Relaxed structures: Cmcm Ta3N5(001) on P-3m1 MgBr2(0001)

4 cells of Ta3N5(001) on 6 of MgBr2(0001), with [100] along [11-20]; the film is strained by −1.3% and −3.0% in the plane and +1.7% along its normal. The learned potential PET-MAD placed the film on the substrate, for up to three pairs of terminations. DFT then relaxed up to 6 Å on each side of the interface, with the rest of the substrate held and the rest of the film rigid, and the same atoms of each slab alone.

The interface (36 Br, 18 Mg, 100 N and 60 Ta atoms), relaxed in r2SCAN+rVV10:
214
Lattice="3.8236 0 0 0 19.8681 0 0 0 57.6" pbc="T T F"
Br 1.914 1.105 7.248
Br 0.002 4.416 7.248
Br 1.914 7.728 7.248
Br 0.002 11.039 7.248
Br 1.914 14.35 7.248
Br 0.002 17.662 7.248
Mg 0 0.002 8.751
Mg 1.912 3.314 8.751
Mg 0 6.625 8.751
Mg 1.912 9.937 8.751
Mg 0 13.248 8.751
Mg 1.912 16.559 8.751
Br 0.003 2.209 10.245
Br 1.914 5.52 10.245
Br 0.003 8.832 10.245
Br 1.914 12.143 10.245
Br 0.003 15.454 10.245
Br 1.914 18.766 10.245
Br 1.912 1.104 13.505
Br 0 4.415 13.505
Br 1.912 7.726 13.505
Br 0 11.038 13.505
Br 1.912 14.349 13.505
Br 0 17.661 13.505
Mg 0 0 15.003
Mg 1.912 3.311 15.003
Mg 0 6.623 15.003
Mg 1.912 9.934 15.003
Mg 0 13.245 15.003
Mg 1.912 16.557 15.003
Br 0 2.208 16.5
Br 1.912 5.519 16.5
Br 0 8.83 16.5
Br 1.912 12.142 16.5
Br 0 15.453 16.5
Br 1.912 18.764 16.5
Br 1.789 1.103 19.656
Br 0.04 4.385 19.74
Br 2.078 7.682 19.707
Br 0.117 11.038 19.653
Br 1.865 14.32 19.74
Br 3.652 17.616 19.71
Mg 3.65 0.01 21.13
Mg 2.079 9.945 21.127
Mg 0.15 6.579 21.218
Mg 1.755 16.512 21.22
Mg 1.887 3.27 21.259
Mg 0.019 13.203 21.258
Br 0.257 8.838 22.639
Br 1.649 18.772 22.642
Br 3.739 2.134 22.707
Br 2.068 5.507 22.745
Br 1.99 12.067 22.706
Br 3.662 15.44 22.747
N 0.953 3.667 25.481
N 2.798 8.607 25.515
N 0.964 13.602 25.482
N 2.942 18.541 25.516
Ta 2.867 4.193 25.727
Ta 0.893 9.142 25.72
Ta 2.873 14.127 25.727
Ta 1.023 19.076 25.72
N 1.01 0.987 26.141
N 0.905 10.921 26.141
N 2.869 5.954 26.194
N 2.87 15.888 26.194
Ta 0.961 2.442 27.372
N 2.87 3.215 27.433
Ta 2.825 7.432 27.392
N 0.913 8.202 27.45
Ta 0.955 12.377 27.372
N 2.87 13.149 27.433
Ta 2.915 17.366 27.392
N 1.003 18.136 27.45
N 0.96 1.092 28.865
N 2.852 6.06 28.876
N 0.96 11.026 28.865
N 2.891 15.994 28.876
N 0.956 3.692 29.278
N 2.853 8.662 29.287
N 0.96 13.626 29.278
N 2.887 18.596 29.287
Ta 2.867 4.236 29.499
Ta 0.943 9.204 29.502
Ta 2.872 14.171 29.499
Ta 0.972 19.138 29.502
Ta 0.959 1.971 30.71
Ta 2.871 6.938 30.71
Ta 0.959 11.905 30.71
Ta 2.871 16.872 30.71
N 2.87 2.53 30.869
N 0.959 7.497 30.869
N 2.87 12.464 30.869
N 0.959 17.431 30.869
N 0.955 0.157 31.337
N 2.867 5.124 31.337
N 0.955 10.091 31.337
N 2.867 15.058 31.337
N 0.959 2.954 32.703
Ta 2.872 3.625 32.706
N 2.871 7.921 32.703
Ta 0.96 8.592 32.706
N 0.959 12.888 32.703
Ta 2.872 13.559 32.706
N 2.871 17.855 32.703
Ta 0.96 18.526 32.706
N 0.958 0.159 34.071
N 2.87 5.126 34.071
N 0.958 10.093 34.071
N 2.87 15.06 34.071
N 2.87 2.53 34.537
N 0.958 7.497 34.537
N 2.87 12.464 34.537
N 0.958 17.431 34.537
Ta 0.959 1.97 34.694
Ta 2.871 6.937 34.694
Ta 0.959 11.904 34.694
Ta 2.871 16.871 34.694
Ta 2.869 4.258 35.942
Ta 0.957 9.225 35.942
Ta 2.869 14.192 35.942
Ta 0.957 19.159 35.942
N 0.958 3.699 36.093
N 2.869 8.666 36.093
N 0.958 13.634 36.093
N 2.869 18.601 36.093
N 0.96 1.105 36.56
N 2.872 6.072 36.56
N 0.96 11.039 36.56
N 2.872 16.006 36.56
Ta 0.957 2.603 37.926
N 2.869 3.273 37.927
Ta 2.869 7.57 37.926
N 0.958 8.241 37.927
Ta 0.957 12.537 37.926
N 2.869 13.208 37.927
Ta 2.869 17.504 37.926
N 0.958 18.175 37.927
N 0.957 1.102 39.291
N 2.869 6.069 39.291
N 0.957 11.036 39.291
N 2.869 16.003 39.291
N 0.957 3.697 39.765
N 2.869 8.664 39.765
N 0.957 13.631 39.765
N 2.869 18.598 39.765
Ta 2.869 4.258 39.917
Ta 0.957 9.225 39.917
Ta 2.869 14.191 39.917
Ta 0.957 19.159 39.917
Ta 0.959 1.971 41.158
Ta 2.871 6.938 41.158
Ta 0.959 11.905 41.158
Ta 2.871 16.872 41.158
N 2.87 2.53 41.317
N 0.959 7.497 41.317
N 2.87 12.464 41.317
N 0.959 17.431 41.317
N 0.955 0.157 41.785
N 2.867 5.124 41.785
N 0.955 10.091 41.785
N 2.867 15.058 41.785
N 0.959 2.954 43.151
Ta 2.872 3.625 43.153
N 2.871 7.921 43.151
Ta 0.96 8.592 43.153
N 0.959 12.888 43.151
Ta 2.872 13.559 43.153
N 2.871 17.855 43.151
Ta 0.96 18.526 43.153
N 0.958 0.159 44.519
N 2.87 5.126 44.519
N 0.958 10.093 44.519
N 2.87 15.06 44.519
N 2.87 2.53 44.984
N 0.958 7.497 44.984
N 2.87 12.464 44.984
N 0.958 17.431 44.984
Ta 0.959 1.97 45.141
Ta 2.871 6.937 45.141
Ta 0.959 11.904 45.141
Ta 2.871 16.871 45.141
Ta 2.869 4.243 46.369
Ta 0.958 9.21 46.369
Ta 2.869 14.177 46.369
Ta 0.958 19.144 46.369
N 0.957 3.681 46.566
N 2.869 8.648 46.566
N 0.957 13.615 46.566
N 2.869 18.582 46.566
N 0.96 1.094 46.983
N 2.872 6.061 46.983
N 0.96 11.028 46.983
N 2.872 15.995 46.983
N 2.871 3.209 48.41
N 0.959 8.176 48.41
N 2.871 13.143 48.41
N 0.959 18.11 48.41
Ta 0.959 2.459 48.496
Ta 2.871 7.426 48.496
Ta 0.959 12.393 48.496
Ta 2.871 17.36 48.496
N 0.959 0.959 49.65
N 2.871 5.926 49.65
N 0.959 10.893 49.65
N 2.871 15.86 49.65
Ta 2.871 4.17 50.129
Ta 0.96 9.137 50.129
Ta 2.871 14.104 50.129
Ta 0.96 19.071 50.129
N 0.959 3.637 50.417
N 2.87 8.604 50.417
N 0.958 13.571 50.417
N 2.87 18.538 50.417

The strained slab of Cmcm Ta3N5(001) alone (100 N and 60 Ta atoms), relaxed in r2SCAN+rVV10:
160
Lattice="3.8236 0 0 0 19.8681 0 0 0 38.4" pbc="T T F"
N 0.958 3.665 6.722
N 2.869 8.632 6.722
N 0.958 13.599 6.722
N 2.869 18.567 6.722
Ta 2.869 4.173 6.99
Ta 0.958 9.14 6.99
Ta 2.869 14.107 6.99
Ta 0.957 19.074 6.99
N 0.957 0.982 7.441
N 2.869 5.949 7.441
N 0.957 10.916 7.441
N 2.869 15.883 7.441
Ta 0.958 2.434 8.646
Ta 2.869 7.401 8.646
Ta 0.958 12.368 8.646
Ta 2.869 17.335 8.646
N 2.869 3.216 8.701
N 0.958 8.184 8.701
N 2.869 13.15 8.701
N 0.958 18.117 8.701
N 0.959 1.095 10.147
N 2.871 6.062 10.147
N 0.959 11.029 10.147
N 2.871 15.996 10.147
N 0.958 3.697 10.557
N 2.869 8.664 10.557
N 0.958 13.631 10.557
N 2.869 18.598 10.557
Ta 2.869 4.236 10.774
Ta 0.957 9.203 10.774
Ta 2.869 14.17 10.774
Ta 0.957 19.137 10.774
Ta 0.959 1.974 11.984
Ta 2.871 6.941 11.984
Ta 0.959 11.908 11.984
Ta 2.87 16.875 11.984
N 2.87 2.533 12.143
N 0.958 7.5 12.143
N 2.87 12.467 12.143
N 0.958 17.434 12.143
N 0.954 0.161 12.611
N 2.866 5.128 12.611
N 0.954 10.095 12.611
N 2.866 15.062 12.611
N 0.958 2.957 13.977
Ta 2.871 3.628 13.98
N 2.87 7.924 13.977
Ta 0.959 8.595 13.98
N 0.958 12.891 13.977
Ta 2.871 13.562 13.98
N 2.87 17.858 13.977
Ta 0.959 18.529 13.98
N 0.957 0.163 15.345
N 2.869 5.13 15.345
N 0.957 10.097 15.345
N 2.869 15.064 15.345
N 2.87 2.534 15.811
N 0.958 7.501 15.811
N 2.87 12.468 15.811
N 0.958 17.435 15.811
Ta 0.959 1.974 15.968
Ta 2.871 6.941 15.968
Ta 0.959 11.908 15.968
Ta 2.871 16.875 15.968
Ta 2.868 4.261 17.216
Ta 0.956 9.228 17.216
Ta 2.868 14.195 17.216
Ta 0.956 19.162 17.216
N 0.957 3.703 17.367
N 2.869 8.67 17.367
N 0.957 13.637 17.367
N 2.869 18.604 17.367
N 0.959 1.109 17.834
N 2.871 6.076 17.834
N 0.959 11.043 17.834
N 2.871 16.01 17.834
Ta 0.957 2.606 19.199
N 2.869 3.277 19.201
Ta 2.869 7.573 19.199
N 0.957 8.244 19.201
Ta 0.957 12.541 19.199
N 2.869 13.211 19.201
Ta 2.869 17.508 19.199
N 0.957 18.178 19.201
N 0.956 1.105 20.565
N 2.868 6.072 20.565
N 0.956 11.039 20.565
N 2.868 16.006 20.565
N 0.957 3.7 21.038
N 2.869 8.667 21.038
N 0.957 13.634 21.038
N 2.869 18.601 21.038
Ta 2.868 4.261 21.191
Ta 0.956 9.228 21.191
Ta 2.868 14.195 21.191
Ta 0.956 19.162 21.191
Ta 0.959 1.974 22.432
Ta 2.871 6.941 22.432
Ta 0.959 11.908 22.432
Ta 2.87 16.875 22.432
N 2.87 2.533 22.591
N 0.958 7.5 22.591
N 2.87 12.467 22.591
N 0.958 17.434 22.591
N 0.954 0.161 23.059
N 2.866 5.128 23.059
N 0.954 10.095 23.059
N 2.866 15.062 23.059
N 0.958 2.957 24.425
Ta 2.871 3.628 24.427
N 2.87 7.924 24.425
Ta 0.959 8.595 24.427
N 0.958 12.891 24.425
Ta 2.871 13.562 24.427
N 2.87 17.858 24.425
Ta 0.959 18.529 24.427
N 0.957 0.163 25.793
N 2.869 5.13 25.793
N 0.957 10.097 25.793
N 2.869 15.064 25.793
N 2.87 2.534 26.258
N 0.958 7.501 26.258
N 2.87 12.468 26.258
N 0.958 17.435 26.258
Ta 0.959 1.974 26.415
Ta 2.871 6.941 26.415
Ta 0.959 11.908 26.415
Ta 2.871 16.875 26.415
Ta 2.869 4.246 27.643
Ta 0.957 9.213 27.643
Ta 2.869 14.18 27.643
Ta 0.957 19.147 27.643
N 0.956 3.684 27.84
N 2.868 8.651 27.84
N 0.956 13.618 27.84
N 2.868 18.585 27.84
N 0.959 1.097 28.257
N 2.871 6.065 28.257
N 0.959 11.032 28.257
N 2.871 15.999 28.257
N 2.871 3.212 29.684
N 0.959 8.179 29.684
N 2.871 13.146 29.684
N 0.959 18.113 29.684
Ta 0.959 2.462 29.77
Ta 2.871 7.429 29.77
Ta 0.959 12.396 29.77
Ta 2.871 17.363 29.77
N 0.959 0.962 30.924
N 2.87 5.929 30.924
N 0.959 10.896 30.924
N 2.87 15.863 30.924
Ta 2.871 4.174 31.403
Ta 0.959 9.141 31.403
Ta 2.871 14.108 31.403
Ta 0.959 19.075 31.403
N 0.958 3.64 31.691
N 2.87 8.607 31.691
N 0.958 13.574 31.691
N 2.87 18.541 31.691
